Relaxed point defects in LaLuSe3 (Cmcm)

Each is one defect in a periodic cell, named by the atoms that it adds and removes. Nearby atoms may have rearranged, and its site needn't be the most stable one. Unless it was free, the lattice is the bulk crystal's, which may come from another functional.

Se in place of one Lu atom (La10Lu9Se31, charge -3), relaxed in r2SCAN+rVV10:
50
Lattice="0 0 9.9605 -10.1404 -6.5279 0 10.1404 -6.5279 0" pbc="T T T"
Lu -6.467 -6.543 0.058
Se 2.359 -2.483 0.294
Se -2.196 -1.96 0.547
Se -4.172 -8.297 0.625
Se -0.048 -8.3 0.578
Se 4.057 -8.281 0.612
Se -9.101 -7.118 1.088
La 0.02 -3.154 2.225
La 1.991 -9.772 2.447
La -2.075 -9.72 2.39
La -4.061 -3.278 2.416
Se 1.988 -5.454 2.454
Se 6.118 -5.454 2.468
Se -6.092 -5.407 2.504
Se -2.016 -5.428 2.455
Se -0.115 -11.773 2.586
La 4.094 -3.365 2.555
Se -0.037 -8.35 4.33
Se 4.049 -8.35 4.341
Se -2.016 -1.832 4.306
Se 2.041 -1.847 4.343
Se -4.078 -8.337 4.373
Lu 1.992 -6.539 4.936
Lu 6.125 -6.527 4.948
Lu -6.117 -6.489 4.99
Lu -2.042 -6.493 4.963
Lu -0.013 -0.012 5.048
Se -0.027 -4.673 5.545
Se 4.063 -4.703 5.53
Se -2.053 -11.187 5.622
Se 2.017 -11.184 5.616
Se -4.058 -4.66 5.584
La 1.983 -3.209 7.285
Se -2.015 -7.62 7.445
Se 1.959 -7.605 7.425
Se 6.063 -7.575 7.427
La -4.067 -9.752 7.514
La 4.035 -9.74 7.493
Se -6.106 -7.563 7.473
La -2.01 -3.148 7.501
Se 0.023 -1.056 7.548
La -0.023 -9.88 7.624
Se 4.083 -4.797 9.203
Se 2.1 -10.954 9.342
Se -4.18 -4.734 9.319
Se -0.056 -4.725 9.267
Se -2.117 -11.111 9.361
Lu -2.169 -6.489 9.915
Lu 2.025 -6.515 9.905
Lu 6.196 -6.526 9.927

Se in place of one Lu atom (La10Lu9Se31, charge -2, atomic moments summing to 0.6 μB), relaxed in r2SCAN+rVV10:
50
Lattice="0 0 9.9605 -10.1404 -6.5279 0 10.1404 -6.5279 0" pbc="T T T"
Se 2.303 -2.183 0.406
Se -4.11 -8.31 0.596
Se -0.01 -8.319 0.561
Se 4.058 -8.3 0.592
Se -2.246 -1.995 0.552
Se 0.517 -0.601 1.044
La -0.016 -3.248 2.332
La -2.068 -9.719 2.377
La 2.019 -9.749 2.413
La -4.088 -3.313 2.443
Se -6.155 -5.462 2.464
Se -2.049 -5.467 2.45
Se 2.01 -5.463 2.453
Se 6.118 -5.436 2.476
Se -0.078 -11.788 2.649
La 4.079 -3.341 2.556
Se -0.021 -8.358 4.301
Se 4.048 -8.36 4.339
Se -2.029 -1.837 4.323
Se 2.024 -1.825 4.304
Se -4.072 -8.353 4.351
Lu 1.999 -6.541 4.942
Lu 6.112 -6.518 4.949
Lu -6.109 -6.483 4.971
Lu -2.039 -6.519 4.959
Lu -0.014 -0.044 5.094
Se -0.023 -4.676 5.535
Se -2.042 -11.2 5.619
Se 2.024 -11.194 5.617
Se -4.061 -4.664 5.565
Se 4.056 -4.694 5.551
La 1.989 -3.197 7.332
Se -6.079 -7.601 7.428
Se -1.986 -7.637 7.436
Se 1.953 -7.615 7.429
Se 6.052 -7.555 7.436
La -4.038 -9.767 7.505
La 4.03 -9.725 7.468
La -2.01 -3.135 7.457
La -0.012 -9.919 7.637
Se 0.022 -1.056 7.574
Se -4.094 -4.708 9.27
Se -0.02 -4.682 9.29
Se 4.054 -4.685 9.285
Se -2.108 -11.138 9.382
Se 2.137 -11.07 9.352
Lu -6.164 -6.471 9.904
Lu -2.082 -6.502 9.897
Lu 2.046 -6.495 9.897
Lu 6.163 -6.517 9.943

La in place of one Se atom (La11Lu10Se29, charge +1), relaxed in r2SCAN+rVV10:
50
Lattice="0 0 9.9605 -10.1404 -6.5279 0 10.1404 -6.5279 0" pbc="T T T"
Lu -2.016 -6.53 0.009
Lu 2.002 -6.533 0.042
Se -1.985 -1.882 0.532
Se -4.068 -8.358 0.566
Se 0.009 -8.377 0.615
Se 4.027 -8.401 0.626
Se 2.008 -1.819 0.64
La 8.6 -6.165 2.333
La -2.075 -9.481 2.546
Se -6.156 -5.496 2.509
Se -2.058 -5.53 2.51
Se 2.11 -5.427 2.507
Se 5.928 -5.376 2.485
La -4.089 -3.362 2.501
La 0.008 -3.38 2.521
La 4.033 -3.146 2.509
La 1.968 -9.847 2.552
Se -2.038 -1.808 4.275
Se 0.023 -8.353 4.427
Se 4.049 -8.377 4.372
Se 2.06 -1.81 4.352
Se -4.068 -8.347 4.456
Lu -6.047 -6.5 5.032
Lu -2.009 -6.52 5.021
Lu 2.034 -6.528 4.983
Lu 6.023 -6.543 5.018
Lu -9.917 -6.447 5.036
Se -1.956 -11.232 5.437
Se 2.092 -11.145 5.633
Se -4.038 -4.652 5.589
Se 0.003 -4.659 5.573
Se 4.07 -4.678 5.609
Se -0.053 -1.228 7.307
La 2.054 -3.321 7.449
La -4.035 -9.783 7.471
La 0.023 -9.723 7.47
La 4.085 -9.722 7.503
Se -6.098 -7.654 7.488
Se -2.036 -7.608 7.495
Se 2.046 -7.567 7.493
Se 6.202 -7.621 7.466
La -2.042 -3.394 7.493
Se 2.017 -11.196 9.365
Se -4.058 -4.67 9.387
Se 0.008 -4.682 9.379
Se 4.045 -4.666 9.352
Se -1.941 -11.294 9.523
Lu 0.172 -0.135 9.602
Lu 5.928 -6.562 9.906
Lu -6.075 -6.513 9.954

La in place of one Se atom (La11Lu10Se29, charge +3), loosely relaxed in r2SCAN+rVV10:
50
Lattice="0 0 9.9605 -10.1404 -6.5279 0 10.1404 -6.5279 0" pbc="T T T"
Lu -6.13 -6.54 0.029
Lu 6.134 -6.546 0.032
Lu -2.33 -6.228 0.011
Lu 2.343 -6.227 0.007
Se -2.006 -1.868 0.595
Se 2.02 -1.873 0.592
Se -3.988 -8.326 0.667
Se 3.995 -8.328 0.669
Se 0.005 -11.775 2.35
Se -6.068 -5.451 2.488
Se 6.076 -5.454 2.488
La 0.008 -3.407 2.502
La -4.037 -3.317 2.547
La 4.046 -3.321 2.548
Se -2.029 -5.563 2.578
Se 2.039 -5.565 2.576
La -2.114 -9.762 2.756
La 2.125 -9.762 2.754
Se -2.039 -1.868 4.331
Se 2.048 -1.868 4.332
Se 0.006 -8.29 4.368
Se -4.02 -8.365 4.522
Se 4.03 -8.365 4.524
Lu 0.005 -0.067 4.742
Lu -6.006 -6.551 4.965
Lu 6.017 -6.551 4.968
Lu -2.008 -6.486 5.16
Lu 2.018 -6.486 5.16
Se -2.139 -11.294 5.433
Se 2.15 -11.294 5.432
Se -4.025 -4.655 5.652
Se 4.035 -4.655 5.653
Se 0.005 -4.638 5.667
La 0.003 -10.099 6.862
La -4.008 -9.71 7.432
La 4.018 -9.711 7.435
La -2.022 -3.088 7.437
La 2.031 -3.09 7.439
Se 0.005 -0.897 7.358
Se -6.04 -7.533 7.491
Se 6.049 -7.533 7.492
Se -1.795 -7.706 7.695
Se 1.803 -7.708 7.695
Se -1.957 -11.184 9.252
Se 1.965 -11.171 9.258
Se 0.004 -4.799 9.443
Se -4.191 -4.517 9.374
Se 4.205 -4.515 9.374
La -0.002 -9.067 9.812
Lu 0.011 -0.086 9.932

La in place of one Se atom (La11Lu10Se29, charge +5), loosely relaxed in r2SCAN+rVV10:
50
Lattice="0 0 9.9605 -10.1404 -6.5279 0 10.1404 -6.5279 0" pbc="T T T"
Lu -6.255 -6.504 0.021
Lu 6.256 -6.503 0.02
Lu 0 -0.028 0.056
Se -2.001 -1.917 0.59
Se 2 -1.918 0.587
Se -3.972 -8.322 0.652
Se 3.971 -8.322 0.655
La 0 -7.182 1.466
Se -2.072 -5.521 2.392
Se 2.071 -5.519 2.392
Se -0.001 -12.058 2.537
Se -5.864 -5.589 2.53
Se 5.863 -5.588 2.527
La -4.056 -3.198 2.539
La 0 -3.208 2.54
La 4.058 -3.197 2.538
La -2.211 -10.16 2.681
La 2.209 -10.16 2.678
Se 0 -8.387 4.102
Se -4.015 -8.418 4.435
Se 4.016 -8.418 4.435
Se -2.052 -1.873 4.403
Se 2.052 -1.872 4.399
Lu -6.019 -6.572 5.042
Lu 6.021 -6.573 5.039
Lu -2.053 -6.514 5.041
Lu 2.054 -6.514 5.041
Lu 0 -0.093 4.984
Se -2.052 -11.294 5.566
Se 2.053 -11.295 5.564
Se -4.017 -4.686 5.608
Se 0.001 -4.687 5.559
Se 4.018 -4.687 5.609
La 0.001 -10.096 7.377
La -3.983 -9.708 7.393
La 3.982 -9.707 7.392
La -2.051 -3.117 7.399
La 2.051 -3.115 7.396
Se -1.785 -7.724 7.495
Se 1.785 -7.722 7.496
Se -6.017 -7.559 7.529
Se 6.018 -7.559 7.526
Se -0.001 -0.992 7.506
Se -0.001 -4.965 9.422
Se -4.317 -4.422 9.359
Se 4.317 -4.421 9.359
Se -1.937 -11.08 9.509
Se 1.937 -11.082 9.508
Lu -2.601 -6.287 9.594
Lu 2.601 -6.286 9.596

La in place of one Se atom (La11Lu10Se29, charge +4, atomic moments summing to 0.5 μB), loosely relaxed in r2SCAN+rVV10:
50
Lattice="0 0 9.9605 -10.1404 -6.5279 0 10.1404 -6.5279 0" pbc="T T T"
Lu -6.131 -6.542 0.029
Lu 6.142 -6.544 0.032
Se -2.001 -1.864 0.592
Se 2.015 -1.867 0.586
Se -3.967 -8.328 0.664
Se 3.979 -8.326 0.668
Se 0.004 -11.779 2.367
Se -6.027 -5.482 2.497
Se 6.035 -5.482 2.497
La 0.005 -3.423 2.483
La -4.021 -3.311 2.541
La 4.033 -3.309 2.54
Se -2.034 -5.573 2.552
Se 2.045 -5.571 2.552
La -2.171 -9.852 2.784
La 2.18 -9.852 2.782
Se 0.004 -8.296 4.272
Se -2.04 -1.871 4.336
Se 2.05 -1.871 4.334
Se -4.016 -8.376 4.531
Se 4.026 -8.376 4.532
Lu 0.005 -0.11 4.761
Lu -5.997 -6.557 4.979
Lu 6.008 -6.559 4.981
Lu -2.011 -6.468 5.134
Lu 2.019 -6.47 5.133
Se -2.123 -11.312 5.464
Se 2.133 -11.312 5.461
Se -4.031 -4.661 5.656
Se 4.041 -4.663 5.656
Se 0.006 -4.639 5.654
La 0.005 -10.025 6.799
La -2.019 -3.088 7.442
La 2.03 -3.089 7.442
Se 0.007 -0.906 7.367
La -4.017 -9.687 7.458
La 4.024 -9.686 7.458
Se -6.045 -7.527 7.498
Se 6.055 -7.529 7.499
Se -1.785 -7.693 7.679
Se 1.794 -7.693 7.68
Se -1.941 -11.141 9.285
Se 1.951 -11.137 9.289
Se 0.004 -4.814 9.45
Se -4.214 -4.492 9.379
Se 4.223 -4.493 9.383
La 0 -9.032 9.833
Lu -2.36 -6.201 9.942
Lu 2.369 -6.203 9.942
Lu 0.007 -0.076 9.929

Lu in place of one Se atom (La10Lu11Se29, charge +1), loosely relaxed in r2SCAN+rVV10:
50
Lattice="0 0 9.9605 -10.1404 -6.5279 0 10.1404 -6.5279 0" pbc="T T T"
Lu -2.059 -6.555 0.024
Lu 2.062 -6.558 0.031
Se 0 -8.352 0.622
Se -4.092 -8.349 0.622
Se 4.096 -8.35 0.623
Se -1.88 -1.671 0.684
Se 1.886 -1.671 0.68
Lu 0.006 -0.415 2.428
La -1.986 -9.809 2.498
La 1.984 -9.809 2.5
Se -2.21 -5.516 2.496
Se 2.212 -5.51 2.498
Se -6.13 -5.398 2.483
Se 6.126 -5.392 2.486
La -0.001 -3.691 2.506
La -4.063 -3.208 2.499
La 4.06 -3.2 2.494
Se -1.89 -1.651 4.241
Se 1.895 -1.65 4.242
Se -4.089 -8.349 4.361
Se -0.001 -8.336 4.366
Se 4.093 -8.347 4.362
Lu -6.114 -6.471 4.987
Lu -2.063 -6.543 4.972
Lu 2.063 -6.547 4.969
Lu 6.119 -6.472 4.986
Lu -0.001 -12.87 5.398
Se 0.003 -4.707 5.521
Se -2.045 -11.09 5.606
Se 2.048 -11.093 5.604
Se -4.076 -4.628 5.553
Se 4.078 -4.633 5.551
Se 0.004 -1.45 7.414
La -4.075 -9.68 7.469
La 4.073 -9.675 7.467
La 0.003 -9.603 7.455
Se -6.221 -7.629 7.459
Se 6.228 -7.626 7.462
Se -2.078 -7.477 7.477
Se 2.079 -7.469 7.479
La -2.067 -3.455 7.47
La 2.073 -3.46 7.472
Se -2.049 -11.095 9.337
Se 2.052 -11.096 9.338
Lu 0 -12.876 9.426
Se 0.001 -4.719 9.432
Se -4.072 -4.639 9.384
Se 4.075 -4.646 9.386
Lu -6.118 -6.485 9.936
Lu 6.123 -6.484 9.944

Lu in place of one Se atom (La10Lu11Se29, charge +3), loosely relaxed in r2SCAN+rVV10:
50
Lattice="0 0 9.9605 -10.1404 -6.5279 0 10.1404 -6.5279 0" pbc="T T T"
Lu -2.033 -6.511 0.003
Se -4.052 -8.393 0.633
Se -0.038 -8.373 0.591
Se 4.018 -8.371 0.573
Se -2.106 -1.867 0.589
Se 1.979 -1.86 0.608
Lu -8.325 -6.376 2.362
La -1.986 -9.875 2.494
La 2.01 -9.491 2.53
Se 1.994 -5.524 2.495
Se 6.125 -5.502 2.486
Se -5.938 -5.382 2.493
Se -2.141 -5.433 2.486
La -0.08 -3.387 2.484
La 4.069 -3.405 2.482
La -4.048 -3.143 2.509
Se -4.06 -8.381 4.339
Se 1.99 -1.768 4.272
Se -0.045 -8.357 4.401
Se 4.033 -8.341 4.418
Se -2.076 -1.822 4.373
Lu -5.964 -6.512 5.045
Lu -2.047 -6.508 4.972
Lu 1.983 -6.479 5.021
Lu 6.022 -6.477 5.006
Lu 9.933 -6.475 4.995
Se 1.96 -11.25 5.386
Se -2.083 -11.141 5.566
Se -4.071 -4.637 5.599
Se -0.027 -4.625 5.568
Se 4.005 -4.619 5.574
La 4.036 -9.728 7.447
La -2.063 -3.198 7.445
Se 0.024 -1.031 7.43
La -4.105 -9.701 7.468
La -0.055 -9.73 7.471
Se -6.221 -7.607 7.461
Se -2.052 -7.582 7.468
Se 1.985 -7.622 7.475
Se 6.036 -7.59 7.465
La 1.977 -3.304 7.479
Se -4.071 -4.646 9.311
Se -2.101 -11.156 9.363
Se -0.033 -4.646 9.357
Se 4.007 -4.643 9.358
Se 1.915 -11.329 9.72
Lu -5.911 -6.531 9.866
Lu 1.984 -6.501 9.935
Lu 5.999 -6.504 9.937
Lu 9.858 -6.544 9.853

Lu in place of one Se atom (La10Lu11Se29, charge +5), loosely relaxed in r2SCAN+rVV10:
50
Lattice="0 0 9.9605 -10.1404 -6.5279 0 10.1404 -6.5279 0" pbc="T T T"
Lu 6.04 -6.462 0.002
Se 1.729 -11.303 0.129
Se 4.064 -8.355 0.489
Se -0.07 -8.321 0.533
Se -4.095 -8.39 0.568
Se -2.088 -1.857 0.663
Se 1.932 -1.83 0.696
La -2.1 -9.628 2.476
La 2.043 -9.168 2.484
Lu -8.223 -6.276 2.485
Se 2.037 -5.656 2.482
Se -5.759 -5.621 2.495
Se -2.115 -5.504 2.483
Se 6.196 -5.41 2.481
La -0.045 -3.473 2.488
La 4.039 -3.406 2.488
La -4.061 -3.241 2.487
Se -2.076 -1.839 4.288
Se 1.937 -1.823 4.28
Se -4.088 -8.397 4.396
Se -0.07 -8.334 4.426
Se 4.069 -8.354 4.473
Se 1.75 -11.314 4.854
Lu -2.064 -6.482 4.988
Lu 1.99 -6.463 5.043
Lu 6.041 -6.457 4.96
Lu -5.952 -6.537 5.079
Lu 9.87 -6.637 5.164
Se -2.042 -11.156 5.544
Se -4.102 -4.615 5.602
Se -0.036 -4.643 5.562
Se 4.019 -4.625 5.553
La -4.113 -9.722 7.47
La -0.113 -9.677 7.464
La 4.165 -9.545 7.457
Se -6.288 -7.613 7.472
Se -2.096 -7.571 7.463
Se 1.973 -7.645 7.46
Se 6.199 -7.512 7.459
La 2.016 -3.391 7.458
La -2.042 -3.283 7.472
Se 0.087 -1.172 7.47
Se -4.115 -4.619 9.326
Se -2.042 -11.161 9.386
Se -0.031 -4.645 9.367
Se 4.015 -4.625 9.373
Lu 9.866 -6.644 9.779
Lu -5.971 -6.533 9.867
Lu -2.069 -6.479 9.935
Lu 1.993 -6.467 9.88

Lu in place of one Se atom (La10Lu11Se29, charge +2, atomic moments summing to 0.7 μB), loosely relaxed in r2SCAN+rVV10:
50
Lattice="0 0 9.9605 -10.1404 -6.5279 0 10.1404 -6.5279 0" pbc="T T T"
Lu -2.055 -6.55 0.023
Lu 2.059 -6.549 0.023
Se 0.002 -8.364 0.607
Se 4.098 -8.352 0.588
Se -4.097 -8.349 0.586
Se -1.892 -1.682 0.71
Se 1.896 -1.683 0.708
La -2.002 -9.8 2.485
La 2.005 -9.798 2.485
Se -2.194 -5.498 2.487
Se 2.196 -5.497 2.487
Se -6.146 -5.41 2.478
Se 6.144 -5.407 2.484
La 0.001 -3.635 2.486
La -4.077 -3.219 2.489
La 4.078 -3.216 2.488
Lu 0.004 -0.323 2.483
Se -1.89 -1.682 4.256
Se 1.893 -1.683 4.256
Se -4.092 -8.352 4.384
Se 0.002 -8.359 4.362
Se 4.094 -8.353 4.384
Lu -6.114 -6.476 4.984
Lu -2.052 -6.548 4.952
Lu 2.057 -6.545 4.953
Lu 6.117 -6.48 4.987
Lu 0.001 -12.909 5.411
Se 0.001 -4.704 5.516
Se -4.07 -4.636 5.542
Se 4.075 -4.637 5.543
Se -2.024 -11.101 5.595
Se 2.027 -11.099 5.595
La -4.091 -9.672 7.469
La 4.094 -9.67 7.47
La -0.001 -9.548 7.457
Se -6.23 -7.627 7.457
Se 6.235 -7.626 7.463
Se -2.082 -7.475 7.467
Se 2.084 -7.476 7.467
La -2.068 -3.451 7.466
La 2.07 -3.451 7.467
Se 0.001 -1.44 7.458
Se -2.019 -11.099 9.333
Se 2.02 -11.098 9.332
Se 0.002 -4.712 9.42
Se -4.069 -4.641 9.392
Se 4.072 -4.642 9.392
Lu 0.001 -12.915 9.505
Lu -6.122 -6.481 9.93
Lu 6.123 -6.482 9.94

Lu in place of one Se atom (La10Lu11Se29, charge +4, atomic moments summing to 0.4 μB), loosely relaxed in r2SCAN+rVV10:
50
Lattice="0 0 9.9605 -10.1404 -6.5279 0 10.1404 -6.5279 0" pbc="T T T"
Se 4.052 -8.35 0.519
Se -4.07 -8.391 0.613
Se -0.052 -8.356 0.562
Se -2.092 -1.861 0.621
Se 1.961 -1.812 0.685
La -2.05 -9.761 2.484
La 2.062 -9.307 2.485
Lu -8.321 -6.292 2.479
Se 2.019 -5.606 2.487
Se -2.13 -5.466 2.485
Se 6.154 -5.467 2.485
Se -5.893 -5.44 2.486
La -0.055 -3.441 2.485
La 4.049 -3.408 2.487
La -4.052 -3.184 2.487
Se -2.086 -1.853 4.344
Se 1.959 -1.809 4.28
Se -4.069 -8.39 4.352
Se -0.053 -8.362 4.403
Se 4.054 -8.354 4.451
Lu -5.944 -6.528 5.047
Lu -2.049 -6.5 4.98
Lu 1.984 -6.48 5.034
Lu 6.026 -6.473 4.989
Se 1.872 -11.302 5.084
Lu 9.883 -6.567 5.081
Se -2.07 -11.149 5.555
Se -4.083 -4.633 5.612
Se -0.029 -4.641 5.565
Se 4.005 -4.625 5.567
La -4.114 -9.701 7.469
La -0.073 -9.725 7.462
La 4.075 -9.676 7.466
Se 1.981 -7.651 7.465
Se -6.25 -7.587 7.464
Se -2.056 -7.59 7.466
Se 6.086 -7.575 7.464
La 1.989 -3.326 7.464
La -2.045 -3.232 7.461
Se 0.046 -1.072 7.461
Se -4.085 -4.635 9.314
Se -2.067 -11.154 9.375
Se -0.028 -4.642 9.366
Se 4.005 -4.626 9.362
Lu 9.878 -6.58 9.843
Se 1.863 -11.311 9.853
Lu -5.943 -6.533 9.882
Lu 1.985 -6.479 9.898
Lu 6.028 -6.476 9.942
Lu -2.051 -6.498 9.95
